Relaxed surfaces of TiRuSi (Pnma)

Miller indices refer to the conventional cell with roughly a = 6.1 Å, b = 4.0 Å, c = 7.3 Å. A slab's termination, or an adsorbate's site, needn't be the most stable one. Unless it was free, the lattice is the bulk crystal's, which may come from another functional.

A (101) slab (12 Ru, 12 Si and 12 Ti atoms), relaxed in r2SCAN:
36
Lattice="3.9739 0 0 0 9.385 0 0 0 27.1618" pbc="T T F"
Si 0.993 6.84 7.329
Ti 0.993 4.253 7.728
Ti 2.98 8.88 7.801
Ru 2.98 2.351 7.982
Si 0.993 1.189 8.343
Ru 2.98 6.354 8.452
Ru 0.993 8.323 9.269
Si 2.98 4.208 9.505
Ru 0.993 3.001 9.96
Ti 2.98 1.055 10.316
Ti 0.993 5.789 10.48
Si 2.98 7.646 10.504
Si 0.993 1.74 12.002
Ti 2.98 3.613 12.16
Ti 0.993 8.405 12.168
Ru 2.98 6.337 12.539
Ru 2.98 1.028 13.11
Si 0.993 5.163 13.148
Si 2.98 8.214 14.014
Ru 0.993 2.965 14.051
Ru 0.993 7.04 14.623
Ti 0.993 0.38 15.001
Ti 2.98 4.973 14.993
Si 2.98 2.252 15.16
Si 0.993 5.731 16.658
Ti 2.98 7.589 16.681
Ti 0.993 2.938 16.846
Ru 2.98 0.991 17.202
Si 0.993 9.17 17.657
Ru 2.98 5.055 17.893
Ru 0.993 7.024 18.71
Si 2.98 2.804 18.819
Ru 0.993 1.642 19.18
Ti 0.993 4.498 19.361
Ti 2.98 9.125 19.434
Si 2.98 6.538 19.833

A (112) slab (20 Ru, 20 Si and 20 Ti atoms), relaxed in r2SCAN:
60
Lattice="7.2983 0 0 -2.9706 9.7491 0 0 0 25.8937" pbc="T T F"
Si -0.106 4.884 7.442
Si 2.581 2.455 7.483
Ru 1.311 6.893 7.632
Ti 4.709 4.017 7.916
Ru 1.679 0.35 8.066
Ti 3.371 8.911 8.123
Ru 4.589 1.381 8.216
Ti 0.049 2.398 8.483
Si 3.493 6.302 8.48
Ru 1.97 4.426 8.618
Ti -1.249 7.056 8.57
Si 0.732 8.958 8.592
Ru -0.739 4.676 9.798
Si 0.463 0.277 10.061
Ti 2.674 1.832 10.109
Si 5.197 2.742 10.093
Ti 1.322 6.778 10.06
Ru 4.013 7.799 10.418
Ru -0.556 8.783 10.582
Ti 5.144 0.117 10.802
Si 1.289 4.139 10.926
Ti 3.831 4.993 10.861
Si -1.278 6.594 11.148
Ru -0.097 2.215 11.259
Ru 4.435 2.366 12.27
Si 3.01 0.457 12.411
Si 2.624 7.693 12.356
Ti -0.907 4.4 12.652
Ti -2.526 9.298 12.67
Ru 1.886 5.494 12.846
Ru 4.606 6.534 13.048
Ti 1.719 2.73 13.224
Ti 0.1 7.629 13.241
Si 6.452 1.822 13.483
Si 3.867 4.335 13.538
Ru 2.056 9.662 13.624
Ru 2.261 0.065 14.635
Si 0.471 5.434 14.746
Ti 2.66 7.035 15.032
Si -2.096 7.89 14.967
Ti 4.318 2.162 15.091
Ru -0.251 3.246 15.311
Ru 2.478 4.229 15.475
Ti 6.788 0.447 15.785
Si 1.701 2.002 15.833
Ti 5.169 5.25 15.834
Si 1.295 9.286 15.801
Ru -0.068 7.353 16.095
Si 5.76 3.07 17.302
Ti 0.442 4.973 17.323
Ru 4.522 7.602 17.276
Si 2.998 5.726 17.413
Ti -0.856 9.63 17.411
Ru 4.873 0.898 17.678
Ru 0.485 1.93 17.828
Ti 3.12 3.117 17.77
Ti 1.783 8.011 17.978
Ru 5.18 5.136 18.262
Si 3.911 9.573 18.41
Si -0.701 7.144 18.451

A (100) slab (8 Ru, 8 Si and 8 Ti atoms), relaxed in r2SCAN with the first 10 atoms held:
24
Lattice="3.9739 0 0 0 7.1137 0 0 0 25.998" pbc="T T F"
Si 2.98 6.258 10.775
Si 0.993 2.701 11.112
Ru 2.98 3.954 11.476
Ti 2.98 1.367 12.421
Ti 0.993 5.747 12.527
Ru 0.993 3.159 13.472
Si 2.98 4.413 13.836
Si 0.993 0.856 14.173
Ru 2.98 6.716 14.537
Ti 2.98 2.19 15.482
Si 2.98 4.593 7.532
Ru 0.993 3.225 7.679
Si 0.993 0.829 8.13
Ru 2.98 6.731 8.48
Ti 2.98 2.346 9.263
Ti 0.993 4.892 9.391
Ru 0.993 0.403 10.496
Ti 0.993 4.834 15.552
Ru 0.993 0.36 16.703
Si 2.98 6.127 16.846
Si 0.993 2.727 17.293
Ru 2.98 3.924 17.645
Ti 2.98 1.27 18.134
Ti 0.993 5.222 18.388

A (210) slab (20 Ru, 20 Si and 20 Ti atoms), relaxed in r2SCAN:
60
Lattice="7.1137 0 0 0 10.032 0 0 0 25.8787" pbc="T T F"
Si 2.753 2.187 7.298
Si 0.804 7.203 7.298
Ti 1.396 4.629 7.798
Ti 2.161 9.645 7.798
Ru 0.536 1.75 8.016
Ru 3.021 6.766 8.016
Ru 3.926 3.965 8.274
Ru 6.745 8.981 8.274
Ti 5.031 1.167 8.73
Si 6.237 3.564 8.696
Ti 5.64 6.183 8.73
Si 4.434 8.58 8.696
Si 0.746 0.259 9.868
Ti 2.213 2.555 9.88
Si 2.811 5.275 9.868
Ti 1.343 7.571 9.88
Ru 0.446 4.857 10.286
Ru 3.111 9.873 10.286
Ru 6.642 2.136 10.655
Ru 4.029 7.152 10.655
Ti 4.99 4.215 11.102
Ti 5.68 9.231 11.102
Si 4.394 1.598 11.277
Si 6.276 6.614 11.277
Si 0.89 3.409 12.165
Si 2.667 8.425 12.165
Ti 1.335 0.768 12.394
Ti 2.222 5.784 12.394
Ru 3.169 2.981 12.754
Ru 0.388 7.997 12.754
Ru 3.945 0.167 13.124
Ru 6.726 5.183 13.124
Ti 5.779 2.38 13.485
Ti 4.892 7.396 13.485
Si 4.447 4.755 13.714
Si 6.224 9.771 13.714
Si 2.72 1.55 14.601
Si 0.837 6.566 14.601
Ti 1.433 3.949 14.777
Ti 2.124 8.965 14.777
Ru 0.472 1.013 15.224
Ru 3.085 6.029 15.224
Ru 4.003 3.307 15.592
Ru 6.668 8.323 15.592
Ti 4.9 0.594 15.998
Si 6.368 2.889 16.01
Ti 5.77 5.61 15.998
Si 4.303 7.905 16.01
Ti 2.083 1.981 17.149
Ti 1.474 6.997 17.149
Si 2.68 4.601 17.183
Si 0.877 9.617 17.183
Ru 0.369 4.2 17.605
Ru 3.188 9.216 17.605
Ru 6.578 1.398 17.862
Ru 4.093 6.414 17.862
Ti 4.953 3.535 18.081
Ti 5.718 8.551 18.081
Si 4.361 0.962 18.58
Si 6.31 5.978 18.58

A (201) slab (16 Ru, 16 Si and 16 Ti atoms), relaxed in r2SCAN:
48
Lattice="3.9739 0 0 0 15.4885 0 0 0 25.2815" pbc="T T F"
Si 0.993 2.091 7.451
Ru 2.98 3.357 7.492
Ti 0.993 5.268 7.881
Ru 0.993 15.168 7.985
Si 0.993 7.92 8.076
Ti 0.993 12.313 8.351
Si 2.98 14.065 8.444
Ru 2.98 6.9 8.961
Ti 2.98 9.506 9.113
Ti 2.98 1.326 9.184
Si 2.98 4.571 9.526
Ru 0.993 3.337 9.555
Ru 2.98 12.12 9.919
Ti 0.993 14.454 10.316
Si 0.993 10.743 10.447
Ru 0.993 8.411 10.459
Ti 0.993 5.693 10.973
Si 0.993 1.516 11.072
Si 2.98 7.448 11.386
Ti 2.98 3.209 11.848
Ru 2.98 0.454 11.855
Si 2.98 13.555 11.947
Ti 2.98 10.054 12.101
Ru 0.993 12.254 12.25
Ru 2.98 5.654 13.032
Ti 0.993 7.853 13.18
Si 0.993 4.353 13.334
Ru 0.993 1.965 13.426
Ti 0.993 14.699 13.434
Si 0.993 10.459 13.896
Si 2.98 0.903 14.21
Ti 2.98 12.215 14.308
Si 2.98 7.164 14.834
Ru 2.98 9.497 14.823
Ti 2.98 3.453 14.966
Ru 0.993 5.788 15.363
Ru 2.98 14.571 15.726
Si 0.993 13.337 15.756
Ti 0.993 1.093 16.098
Ti 0.993 8.402 16.169
Ru 0.993 11.008 16.321
Si 0.993 3.842 16.838
Ti 2.98 5.595 16.93
Si 2.98 9.988 17.205
Ru 2.98 2.74 17.297
Ti 2.98 12.64 17.401
Si 2.98 0.329 17.83
Ru 0.993 14.551 17.789
